Relaxed structures from a DFT study of Cl at the coincidence interface of Ir(111) with Si-terminated 3C-SiC(111)

They can include metastable forms and reference structures, such as a clean host or a free molecule. Learned potentials proposed many of the starting structures, and made any amorphous part.

A periodic cell (ClIr107), relaxed in r2SCAN:
108
Lattice="11.5349 0 0 0 11.5349 0 0 0 11.5349" pbc="T T T"
Ir 0.01 3.858 0
Ir 1.909 5.785 0.003
Ir 0 7.693 0.002
Cl 7.347 0.349 0.341
Ir 1.922 0.002 1.919
Ir 0.004 1.927 1.923
Ir 3.835 1.93 1.927
Ir 1.929 3.846 1.919
Ir 5.763 3.859 1.927
Ir 9.623 3.862 1.925
Ir 0.001 5.768 1.927
Ir 3.848 5.766 1.919
Ir 7.692 5.771 1.919
Ir 1.925 7.692 1.928
Ir 5.767 7.69 1.923
Ir 9.614 7.691 1.923
Ir 0 9.615 1.922
Ir 3.829 9.604 1.925
Ir 7.71 9.568 1.948
Ir 7.75 1.975 1.971
Ir 5.719 11.476 1.97
Ir 9.662 11.519 1.95
Ir 3.844 0.002 3.845
Ir 1.927 1.924 3.843
Ir 0.005 3.85 3.846
Ir 3.844 3.85 3.846
Ir 7.691 3.849 3.845
Ir 1.923 5.769 3.845
Ir 5.77 5.764 3.843
Ir 0.003 7.691 3.842
Ir 3.845 7.687 3.846
Ir 7.699 11.527 3.839
Ir 0.011 0.003 3.855
Ir 5.763 1.931 3.855
Ir 9.624 1.927 3.858
Ir 9.615 5.772 3.85
Ir 7.69 7.683 3.854
Ir 1.922 9.613 3.85
Ir 5.765 9.604 3.86
Ir 9.618 9.611 3.853
Ir 1.909 0.005 5.78
Ir 5.771 0.001 5.767
Ir 9.615 0.001 5.771
Ir 0.001 1.931 5.764
Ir 3.847 1.923 5.762
Ir 7.693 1.922 5.767
Ir 1.923 3.849 5.766
Ir 5.769 3.846 5.762
Ir 9.615 3.853 5.768
Ir 0.003 5.77 5.767
Ir 3.845 5.77 5.767
Ir 7.687 5.784 5.78
Ir 1.923 7.691 5.768
Ir 5.762 7.692 5.764
Ir 9.618 7.69 5.77
Ir 0.004 9.61 5.77
Ir 3.84 9.612 5.768
Ir 7.691 9.613 5.77
Ir 0 0.006 7.688
Ir 3.834 0.003 7.679
Ir 1.926 1.931 7.688
Ir 5.766 1.926 7.686
Ir 9.614 1.926 7.689
Ir 0.003 3.846 7.688
Ir 3.844 3.849 7.684
Ir 7.69 3.858 7.68
Ir 1.923 5.771 7.687
Ir 5.762 5.768 7.688
Ir 9.619 5.773 7.686
Ir 3.848 7.691 7.687
Ir 7.688 7.692 7.688
Ir 11.532 7.697 7.693
Ir 1.92 9.61 7.686
Ir 5.767 9.615 7.689
Ir 9.611 9.617 7.694
Ir 7.695 11.533 7.714
Ir 1.919 0.001 9.609
Ir 9.612 -0.001 9.611
Ir 0.002 1.925 9.611
Ir 3.831 1.928 9.601
Ir 7.709 1.954 9.563
Ir 1.922 3.852 9.609
Ir 5.766 3.863 9.6
Ir 9.618 3.857 9.606
Ir 0.004 5.773 9.607
Ir 3.84 5.771 9.609
Ir 7.692 5.774 9.609
Ir 1.92 7.69 9.606
Ir 5.768 7.693 9.611
Ir 9.611 7.697 9.615
Ir 3.836 9.61 9.606
Ir 7.694 9.616 9.612
Ir 11.531 9.617 9.614
Ir 5.739 11.518 9.563
Ir 1.922 1.922 11.533
Ir 5.719 1.975 11.474
Ir 9.662 1.953 11.515
Ir 3.845 3.849 11.533
Ir 7.701 3.843 11.524
Ir 5.77 5.771 11.533
Ir 9.614 5.774 11.533
Ir 3.835 7.682 11.534
Ir 7.696 7.718 11.529
Ir 1.92 9.612 11.532
Ir 5.739 9.566 11.515
Ir 9.611 9.616 11.533
Ir 3.85 11.528 11.526
Ir 11.51 11.532 11.529

A periodic cell (ClIr108), relaxed in r2SCAN:
109
Lattice="11.5349 0 0 0 11.5349 0 0 0 11.5349" pbc="T T T"
Ir 3.865 0.001 -0.001
Ir 9.592 1.927 0
Ir -0.001 3.868 -0.001
Ir 3.928 3.932 0.003
Ir 9.529 9.531 0.003
Cl 0.96 0.963 0.962
Ir 5.772 0.001 1.925
Ir 9.593 0.002 1.925
Ir 3.866 1.926 1.924
Ir 7.687 1.928 1.926
Ir 1.924 3.867 1.925
Ir 5.772 3.853 1.926
Ir 9.529 3.932 1.92
Ir 3.85 5.774 1.925
Ir 7.674 5.787 1.927
Ir 11.533 5.774 1.926
Ir 1.925 7.688 1.926
Ir 5.784 7.675 1.929
Ir 9.608 7.689 1.925
Ir 3.928 9.531 1.921
Ir 7.686 9.61 1.926
Ir 11.533 9.594 1.924
Ir 11.302 2.161 2.156
Ir 2.158 11.303 2.155
Ir 3.843 3.846 3.844
Ir 9.616 9.617 3.844
Ir 0 0.001 3.866
Ir 3.928 0.005 3.929
Ir 7.686 -0.001 3.85
Ir 1.925 1.926 3.866
Ir 5.772 1.928 3.851
Ir 9.53 1.922 3.927
Ir 0.003 3.931 3.928
Ir 7.675 3.853 3.852
Ir 1.925 5.774 3.851
Ir 5.769 5.769 3.85
Ir 9.606 5.785 3.852
Ir 3.851 7.675 3.851
Ir 7.689 7.693 3.851
Ir 11.532 7.688 3.851
Ir 1.92 9.533 3.928
Ir 5.783 9.61 3.851
Ir 1.924 0.002 5.772
Ir 9.607 0 5.772
Ir 3.851 1.928 5.772
Ir 7.674 1.93 5.785
Ir 11.532 1.927 5.771
Ir 1.926 3.852 5.772
Ir 5.767 3.852 5.767
Ir 9.607 3.854 5.784
Ir 3.851 5.77 5.769
Ir 7.689 5.771 5.769
Ir 11.53 5.787 5.785
Ir 1.929 7.675 5.784
Ir 5.769 7.692 5.77
Ir 9.607 7.693 5.768
Ir 3.85 9.609 5.784
Ir 7.691 9.61 5.768
Ir 11.533 9.61 5.773
Ir 5.784 11.532 5.785
Ir 3.85 -0.001 7.686
Ir 11.533 0.001 7.687
Ir 1.924 1.928 7.688
Ir 5.784 1.93 7.675
Ir 9.608 1.927 7.686
Ir 3.852 3.853 7.675
Ir 7.69 3.854 7.69
Ir 11.533 3.852 7.686
Ir 1.928 5.787 7.674
Ir 5.768 5.771 7.689
Ir 9.608 5.77 7.691
Ir 3.85 7.693 7.69
Ir 7.689 7.691 7.689
Ir 11.53 7.677 7.674
Ir 1.926 9.61 7.685
Ir 5.768 9.61 7.69
Ir 9.607 9.61 7.675
Ir 7.673 11.532 7.673
Ir 9.529 0.006 9.529
Ir 3.926 1.921 9.53
Ir 1.92 3.931 9.531
Ir 0.004 9.533 9.53
Ir 1.923 0.001 9.593
Ir 5.772 0 9.607
Ir -0.001 1.927 9.592
Ir 7.686 1.928 9.607
Ir 9.614 3.845 9.614
Ir 5.784 3.854 9.608
Ir 3.85 5.786 9.607
Ir 7.69 5.77 9.608
Ir 11.532 5.775 9.607
Ir 1.926 7.688 9.608
Ir 5.769 7.692 9.607
Ir 9.607 7.677 9.607
Ir 3.844 9.617 9.615
Ir 7.674 9.61 9.608
Ir 2.157 2.16 11.304
Ir 11.299 11.304 11.302
Ir 7.686 0.001 11.534
Ir 5.771 1.927 11.532
Ir 7.687 3.852 11.533
Ir 1.925 5.773 11.533
Ir 5.785 5.787 11.531
Ir 9.608 5.775 11.533
Ir 3.85 7.689 11.533
Ir 7.673 7.676 11.53
Ir 11.534 7.689 11.533
Ir 1.924 9.595 11.533
Ir 5.771 9.61 11.533

A periodic cell (C36ClIr71Si36), relaxed in r2SCAN with the first 30 atoms held:
144
Lattice="8.1561 4.7089 0 -8.1561 4.7089 0 0 0 23.4848" pbc="T T T"
Si -2.705 1.571 20.454
Si -0.006 3.128 20.454
Si -2.704 4.687 20.454
Si 2.733 4.686 20.454
Si -5.423 6.28 20.454
Si 0.014 6.28 20.454
Si -2.725 7.837 20.454
Si 2.712 7.837 20.454
Si 0.015 9.395 20.454
C -1.805 3.129 20.968
C 3.632 3.129 20.968
C 0.914 7.838 20.968
C 0.914 1.559 21.086
C -4.524 4.698 21.055
C 0.914 4.698 21.055
C 6.351 4.698 21.055
C -1.805 6.268 21.086
C 3.632 6.268 21.086
Ir -0.452 0.756 23.014
Ir -4.537 3.143 23.014
Ir 0.901 3.143 23.014
Ir -5.864 5.487 23.014
Ir -3.17 5.465 23.014
Ir -0.427 5.487 23.014
Ir 2.267 5.465 23.014
Ir 5.011 5.487 23.014
Ir -1.818 7.852 23.014
Ir -1.805 3.129 23.057
Ir 3.632 3.129 23.057
Ir 0.914 7.838 23.057
Ir -3.176 2.333 1.739
Ir -0.438 2.34 1.74
Ir 2.264 2.332 1.739
Ir -7.252 4.707 1.738
Ir -4.529 4.696 1.674
Ir -1.815 4.707 1.74
Ir 0.908 4.695 1.673
Ir 3.624 4.708 1.739
Ir 6.346 4.696 1.674
Ir -3.157 7.048 1.74
Ir -0.457 7.042 1.738
Ir 2.28 7.047 1.739
Ir -1.811 1.552 3.924
Ir -5.886 3.913 3.923
Ir -3.173 3.909 3.927
Ir -0.45 3.914 3.929
Ir 2.263 3.911 3.925
Ir 4.985 3.911 3.925
Ir -4.526 6.26 3.936
Ir 0.91 6.26 3.923
Ir -0.456 8.622 3.933
Ir 0.909 1.556 3.953
Ir -1.811 6.264 3.956
Ir 3.622 6.262 3.965
Ir -0.46 0.763 6.133
Ir -4.515 3.131 6.144
Ir 0.915 3.131 6.149
Ir -5.896 5.471 6.143
Ir 2.264 5.485 6.142
Ir 4.991 5.471 6.148
Ir -1.807 7.825 6.143
Ir -1.813 3.126 6.177
Ir 3.627 3.126 6.182
Ir -3.174 5.482 6.154
Ir -0.457 5.468 6.151
Ir 0.91 7.819 6.168
Ir -0.455 2.324 8.32
Ir -7.252 4.679 8.323
Ir 0.896 4.71 8.348
Ir 6.344 4.689 8.349
Ir 2.243 2.35 8.365
Ir -3.168 2.364 8.387
Ir -4.538 4.704 8.353
Ir -1.799 4.687 8.399
Ir 3.627 4.702 8.36
Ir -3.18 7.042 8.369
Ir -0.474 7.033 8.38
Ir 2.275 7.035 8.356
Ir 0.899 1.44 10.493
Ir -1.843 6.294 10.549
Ir 3.619 6.271 10.545
Ir -1.908 1.526 10.585
Ir -5.875 3.87 10.603
Ir 4.993 3.881 10.602
Ir -3.182 3.958 10.573
Ir 2.309 4.001 10.605
Ir -4.579 6.257 10.604
Ir 0.843 6.324 10.579
Ir -0.441 8.645 10.602
Cl 0.025 3.488 11.126
Si -2.623 1.556 12.876
Si -5.452 3.201 12.885
Si 5.42 3.207 12.882
Si 2.719 4.641 12.898
Si -2.746 4.653 12.857
Si -5.33 6.271 12.897
Si 0.089 6.288 12.876
Si -0.024 9.345 12.893
Si 0.029 3.151 13.239
C -1.794 6.277 13.413
C 3.649 6.278 13.431
C 0.947 1.542 13.51
C -1.787 3.14 13.601
C 3.649 3.134 13.604
C -4.506 4.699 13.604
C 0.938 4.718 13.638
C 6.363 4.706 13.605
C 0.929 7.844 13.599
Si -1.795 6.273 15.392
Si 3.646 6.272 15.4
Si 0.94 1.542 15.454
Si -1.807 3.135 15.476
Si 3.647 3.133 15.459
Si -4.509 4.701 15.459
Si 0.937 4.722 15.495
Si 6.361 4.702 15.46
Si 0.925 7.841 15.456
C -0.883 1.564 16.066
C -3.611 3.123 16.06
C 1.833 3.127 16.071
C -6.323 4.695 16.073
C -0.895 4.711 16.059
C 4.543 4.709 16.056
C -3.598 6.273 16.053
C 1.845 6.284 16.067
C -0.891 7.832 16.052
Si -3.613 3.124 17.949
Si -0.898 4.707 17.948
Si 4.541 4.705 17.944
Si -3.604 6.271 17.942
Si -0.895 7.833 17.942
Si -0.889 1.562 17.951
Si 1.828 3.126 17.954
Si -6.33 4.699 17.955
Si 1.835 6.275 17.952
C -5.412 3.131 18.563
C 0.022 3.132 18.558
C -8.148 4.706 18.556
C -2.712 4.708 18.556
C 2.727 4.71 18.559
C -5.426 6.26 18.558
C 0.01 6.262 18.556
C 5.446 6.261 18.558
C -2.696 7.84 18.554

A periodic cell (C36ClIr71Si36), relaxed in r2SCAN with the first 30 atoms held:
144
Lattice="8.1561 4.7089 0 -8.1561 4.7089 0 0 0 23.4848" pbc="T T T"
Si -2.705 1.571 20.454
Si -0.006 3.128 20.454
Si -2.704 4.687 20.454
Si 2.733 4.686 20.454
Si -5.423 6.28 20.454
Si 0.014 6.28 20.454
Si -2.725 7.837 20.454
Si 2.712 7.837 20.454
Si 0.015 9.395 20.454
C -1.805 3.129 20.968
C 3.632 3.129 20.968
C 0.914 7.838 20.968
C 0.914 1.559 21.086
C -4.524 4.698 21.055
C 0.914 4.698 21.055
C 6.351 4.698 21.055
C -1.805 6.268 21.086
C 3.632 6.268 21.086
Ir -0.452 0.756 23.014
Ir -4.537 3.143 23.014
Ir 0.901 3.143 23.014
Ir -5.864 5.487 23.014
Ir -3.17 5.465 23.014
Ir -0.427 5.487 23.014
Ir 2.267 5.465 23.014
Ir 5.011 5.487 23.014
Ir -1.818 7.852 23.014
Ir -1.805 3.129 23.057
Ir 3.632 3.129 23.057
Ir 0.914 7.838 23.057
Ir -3.171 2.335 1.74
Ir -0.435 2.341 1.742
Ir 2.264 2.333 1.74
Ir -7.251 4.71 1.74
Ir -4.526 4.697 1.676
Ir -1.812 4.708 1.741
Ir 0.911 4.696 1.676
Ir 3.627 4.711 1.74
Ir 6.349 4.697 1.677
Ir -0.452 7.041 1.739
Ir 2.283 7.048 1.741
Ir -3.152 7.051 1.74
Ir -1.805 1.556 3.928
Ir -5.878 3.916 3.925
Ir -3.165 3.909 3.938
Ir -0.444 3.918 3.929
Ir 2.265 3.912 3.926
Ir 4.987 3.912 3.942
Ir -4.52 6.261 3.928
Ir 0.915 6.271 3.942
Ir -0.451 8.625 3.928
Ir 0.915 1.558 3.962
Ir -1.807 6.265 3.959
Ir 3.632 6.266 3.96
Ir -0.449 0.774 6.149
Ir -1.785 7.833 6.146
Ir -4.512 3.127 6.151
Ir -1.797 3.126 6.2
Ir 0.932 3.129 6.153
Ir 3.645 3.13 6.168
Ir -5.883 5.473 6.153
Ir -3.168 5.489 6.154
Ir -0.448 5.465 6.153
Ir 2.27 5.479 6.152
Ir 5.001 5.474 6.154
Ir 0.92 7.823 6.166
Ir -0.436 2.33 8.322
Ir -7.221 4.661 8.34
Ir 2.302 2.347 8.362
Ir -3.187 2.355 8.363
Ir -4.546 4.715 8.385
Ir -1.809 4.7 8.378
Ir 0.924 4.681 8.381
Ir 3.646 4.705 8.36
Ir 6.37 4.683 8.376
Ir -3.165 7.046 8.378
Ir -0.454 7.043 8.361
Ir 2.267 7.039 8.368
Ir 3.613 6.272 10.541
Cl 0.308 1.732 10.614
Ir -5.833 3.834 10.583
Ir 4.981 3.866 10.597
Ir -3.165 3.977 10.608
Ir 2.325 4.012 10.584
Ir -4.59 6.267 10.573
Ir -1.822 6.281 10.572
Ir 0.821 6.286 10.61
Ir -0.396 8.661 10.598
Ir -1.982 1.533 10.655
Ir -0.41 3.943 10.68
Si -2.642 1.564 12.933
Si -5.466 3.204 12.896
Si 5.398 3.2 12.891
Si -2.759 4.64 12.896
Si 2.69 4.638 12.898
Si -5.375 6.27 12.861
Si 0.086 6.275 12.907
Si -0.025 9.325 12.925
Si -0.026 3.238 12.977
C 0.902 1.569 13.438
C -1.807 6.274 13.418
C 3.631 6.274 13.434
C -1.813 3.143 13.618
C 3.626 3.127 13.593
C -4.531 4.709 13.602
C 0.927 4.725 13.634
C 6.349 4.694 13.61
C 0.92 7.834 13.616
Si 0.913 1.562 15.392
Si -1.807 6.273 15.4
Si 3.63 6.273 15.406
Si -1.809 3.135 15.472
Si 3.63 3.13 15.45
Si -4.528 4.705 15.457
Si 0.921 4.709 15.483
Si 6.35 4.7 15.466
Si 0.917 7.84 15.468
C -0.893 1.565 16.059
C -3.624 3.126 16.059
C 1.818 3.123 16.059
C -6.343 4.709 16.059
C -0.905 4.711 16.061
C 4.53 4.706 16.055
C -3.61 6.274 16.053
C 1.832 6.278 16.071
C -0.901 7.831 16.058
Si -0.894 1.562 17.943
Si -3.621 3.126 17.945
Si 1.819 3.124 17.944
Si -6.341 4.706 17.943
Si -0.904 4.707 17.947
Si 4.533 4.705 17.943
Si -3.612 6.272 17.941
Si -0.901 7.833 17.945
Si 1.828 6.274 17.952
C -5.421 3.134 18.561
C 0.016 3.132 18.557
C -8.155 4.708 18.557
C -2.718 4.709 18.557
C 2.72 4.707 18.559
C -5.433 6.261 18.557
C 0.004 6.262 18.559
C 5.44 6.261 18.557
C -2.703 7.841 18.556

A periodic cell (C36ClIr71Si36), relaxed in r2SCAN with the first 30 atoms held:
144
Lattice="8.1561 4.7089 0 -8.1561 4.7089 0 0 0 23.4848" pbc="T T T"
Si -2.705 1.571 20.454
Si -0.006 3.128 20.454
Si -2.704 4.687 20.454
Si 2.733 4.686 20.454
Si -5.423 6.28 20.454
Si 0.014 6.28 20.454
Si -2.725 7.837 20.454
Si 2.712 7.837 20.454
Si 0.015 9.395 20.454
C -1.805 3.129 20.968
C 3.632 3.129 20.968
C 0.914 7.838 20.968
C 0.914 1.559 21.086
C -4.524 4.698 21.055
C 0.914 4.698 21.055
C 6.351 4.698 21.055
C -1.805 6.268 21.086
C 3.632 6.268 21.086
Ir -0.452 0.756 23.014
Ir -4.537 3.143 23.014
Ir 0.901 3.143 23.014
Ir -5.864 5.487 23.014
Ir -3.17 5.465 23.014
Ir -0.427 5.487 23.014
Ir 2.267 5.465 23.014
Ir 5.011 5.487 23.014
Ir -1.818 7.852 23.014
Ir -1.805 3.129 23.057
Ir 3.632 3.129 23.057
Ir 0.914 7.838 23.057
Ir -3.173 2.335 1.745
Ir -0.439 2.34 1.742
Ir 2.265 2.335 1.739
Ir -4.526 4.696 1.676
Ir -1.815 4.708 1.74
Ir 0.909 4.697 1.676
Ir 3.625 4.711 1.74
Ir 6.347 4.699 1.676
Ir -0.454 7.045 1.74
Ir 2.284 7.05 1.738
Ir -7.249 4.714 1.752
Ir -3.151 7.048 1.753
Ir -1.811 1.553 3.938
Ir -5.884 3.915 3.937
Ir -3.176 3.911 3.937
Ir -0.45 3.915 3.933
Ir 2.267 3.908 3.927
Ir 4.987 3.918 3.938
Ir -4.531 6.263 3.935
Ir 0.906 6.269 3.926
Ir -0.457 8.62 3.935
Ir 0.905 1.551 3.956
Ir -1.817 6.268 3.958
Ir 3.624 6.264 3.973
Ir 0.904 3.089 6.129
Ir -0.494 5.485 6.128
Ir 2.251 5.481 6.1
Ir -0.459 0.781 6.17
Ir -4.508 3.133 6.158
Ir -1.787 3.137 6.211
Ir 3.616 3.126 6.2
Ir -5.894 5.47 6.157
Ir -3.175 5.487 6.166
Ir 4.99 5.482 6.162
Ir -1.806 7.839 6.157
Ir 0.899 7.83 6.2
Cl 1.37 4.972 8.269
Ir -0.444 2.342 8.397
Ir 2.278 2.293 8.366
Ir -3.141 2.364 8.399
Ir -7.223 4.716 8.391
Ir -4.521 4.696 8.381
Ir -1.816 4.71 8.375
Ir 3.721 4.683 8.425
Ir 6.349 4.708 8.381
Ir -3.146 7.059 8.389
Ir -0.493 7.09 8.379
Ir 2.308 7.133 8.409
Ir -1.855 1.559 10.612
Ir 0.913 1.598 10.572
Ir -5.852 3.891 10.624
Ir -0.376 3.903 10.618
Ir 5.042 3.857 10.625
Ir -3.136 3.96 10.612
Ir -1.777 6.246 10.562
Ir -4.561 6.273 10.607
Ir 3.622 6.27 10.623
Ir -0.406 8.688 10.606
Ir 2.288 3.968 10.693
Ir 0.857 6.252 10.686
Si -2.626 1.556 12.893
Si -5.459 3.201 12.899
Si -0.016 3.19 12.89
Si 5.42 3.196 12.902
Si -2.745 4.639 12.892
Si 2.698 4.635 12.919
Si -5.345 6.269 12.89
Si 0.084 6.271 12.917
Si -0.024 9.345 12.893
C 0.924 1.558 13.423
C -1.8 6.271 13.431
C 3.642 6.271 13.423
C -1.794 3.131 13.586
C 3.643 3.13 13.604
C -4.515 4.701 13.607
C 0.918 4.698 13.613
C 6.361 4.701 13.607
C 0.92 7.84 13.602
Si 0.92 1.559 15.397
Si -1.797 3.13 15.447
Si -1.801 6.269 15.402
Si 3.64 6.271 15.401
Si 3.639 3.129 15.458
Si -4.518 4.701 15.46
Si 0.918 4.697 15.467
Si 6.358 4.7 15.46
Si 0.919 7.84 15.457
C -0.884 1.564 16.052
C -3.612 3.121 16.051
C 1.823 3.12 16.056
C -6.337 4.706 16.055
C -0.902 4.705 16.055
C 4.538 4.706 16.054
C -3.604 6.271 16.057
C 1.835 6.271 16.054
C -0.895 7.83 16.055
Si -0.889 1.562 17.941
Si -3.615 3.123 17.941
Si 1.821 3.122 17.943
Si -6.338 4.704 17.942
Si -0.901 4.703 17.943
Si 4.537 4.704 17.942
Si -3.608 6.27 17.943
Si 1.83 6.27 17.942
Si -0.897 7.832 17.942
C -5.417 3.13 18.555
C 0.019 3.131 18.556
C -8.152 4.707 18.555
C -2.715 4.706 18.556
C 2.723 4.706 18.555
C -5.431 6.259 18.556
C 0.007 6.26 18.555
C 5.444 6.26 18.555
C -2.699 7.84 18.556

A periodic cell (C36ClIr71Si36), relaxed in r2SCAN with the first 30 atoms held:
144
Lattice="8.1561 4.7089 0 -8.1561 4.7089 0 0 0 23.4848" pbc="T T T"
Si -2.705 1.571 20.454
Si -0.006 3.128 20.454
Si -2.704 4.687 20.454
Si 2.733 4.686 20.454
Si -5.423 6.28 20.454
Si 0.014 6.28 20.454
Si -2.725 7.837 20.454
Si 2.712 7.837 20.454
Si 0.015 9.395 20.454
C -1.805 3.129 20.968
C 3.632 3.129 20.968
C 0.914 7.838 20.968
C 0.914 1.559 21.086
C -4.524 4.698 21.055
C 0.914 4.698 21.055
C 6.351 4.698 21.055
C -1.805 6.268 21.086
C 3.632 6.268 21.086
Ir -0.452 0.756 23.014
Ir -4.537 3.143 23.014
Ir 0.901 3.143 23.014
Ir -5.864 5.487 23.014
Ir -3.17 5.465 23.014
Ir -0.427 5.487 23.014
Ir 2.267 5.465 23.014
Ir 5.011 5.487 23.014
Ir -1.818 7.852 23.014
Ir -1.805 3.129 23.057
Ir 3.632 3.129 23.057
Ir 0.914 7.838 23.057
Ir -3.174 2.335 1.741
Ir -0.434 2.342 1.742
Ir -7.25 4.706 1.745
Ir -4.529 4.693 1.677
Ir -1.813 4.71 1.742
Ir 0.914 4.697 1.675
Ir 3.623 4.711 1.745
Ir 6.348 4.703 1.689
Ir -3.15 7.05 1.741
Ir -0.452 7.042 1.74
Ir 2.272 2.332 1.752
Ir 2.28 7.051 1.753
Ir -1.806 1.549 3.933
Ir -5.889 3.917 3.944
Ir -3.172 3.915 3.935
Ir -0.445 3.911 3.923
Ir 2.267 3.913 3.942
Ir 4.99 3.912 3.935
Ir -4.529 6.269 3.932
Ir 0.909 6.264 3.945
Ir -0.452 8.618 3.944
Ir 0.908 1.556 3.967
Ir -1.814 6.272 3.963
Ir 3.63 6.268 3.97
Ir -1.818 3.087 6.148
Ir -3.201 5.494 6.148
Ir -0.465 5.462 6.1
Ir -0.455 0.774 6.162
Ir -4.5 3.142 6.179
Ir 0.914 3.126 6.161
Ir 3.631 3.128 6.198
Ir -5.884 5.474 6.17
Ir 2.276 5.497 6.16
Ir 4.989 5.471 6.168
Ir -1.805 7.821 6.181
Ir 0.914 7.838 6.208
Cl -1.282 4.912 8.345
Ir -3.169 2.348 8.376
Ir -0.435 2.294 8.379
Ir 2.294 2.356 8.4
Ir -7.227 4.704 8.391
Ir -4.515 4.711 8.38
Ir 1.032 4.682 8.384
Ir 3.649 4.716 8.388
Ir 6.376 4.713 8.379
Ir -3.186 7.077 8.424
Ir 2.309 7.072 8.392
Ir -0.47 7.121 8.458
Ir -1.864 1.612 10.591
Ir 0.931 1.589 10.582
Ir -5.861 3.896 10.612
Ir 5.012 3.933 10.598
Ir -3.117 3.985 10.623
Ir 2.313 3.981 10.62
Ir -4.55 6.26 10.599
Ir 0.866 6.277 10.621
Ir 3.638 6.304 10.596
Ir -0.411 8.711 10.625
Ir -0.424 3.895 10.665
Ir -1.821 6.369 10.858
Si -2.635 1.565 12.884
Si -5.467 3.203 12.887
Si -0.03 3.201 12.899
Si 5.413 3.202 12.883
Si -2.755 4.632 12.893
Si 2.692 4.64 12.893
Si -5.352 6.271 12.885
Si 0.09 6.272 12.901
Si -0.026 9.354 12.897
C 0.916 1.569 13.418
C -1.802 6.268 13.425
C 3.633 6.275 13.415
C -1.805 3.132 13.598
C 3.639 3.131 13.589
C -4.524 4.704 13.6
C 0.917 4.701 13.602
C 6.353 4.705 13.595
C 0.914 7.846 13.597
Si 0.916 1.565 15.396
Si 3.636 3.132 15.447
Si -1.804 6.27 15.402
Si 3.634 6.273 15.394
Si -1.806 3.131 15.453
Si -4.524 4.701 15.455
Si 0.916 4.702 15.458
Si 6.351 4.703 15.452
Si 0.915 7.842 15.452
C 4.533 4.708 16.048
C -3.607 6.273 16.048
C -0.901 7.832 16.048
C -0.889 1.565 16.05
C -3.62 3.123 16.051
C 1.821 3.124 16.05
C -6.342 4.709 16.051
C -0.904 4.707 16.051
C 1.83 6.274 16.05
Si -0.892 1.562 17.94
Si -3.619 3.124 17.94
Si 1.82 3.125 17.94
Si -6.34 4.705 17.94
Si -0.903 4.705 17.942
Si 4.534 4.705 17.939
Si -3.611 6.271 17.94
Si 1.827 6.272 17.94
Si -0.901 7.833 17.94
C -5.421 3.132 18.554
C 0.018 3.131 18.553
C -8.154 4.707 18.553
C -2.717 4.707 18.553
C 2.721 4.708 18.554
C -5.432 6.261 18.553
C 0.004 6.261 18.553
C 5.442 6.261 18.553
C -2.702 7.84 18.553
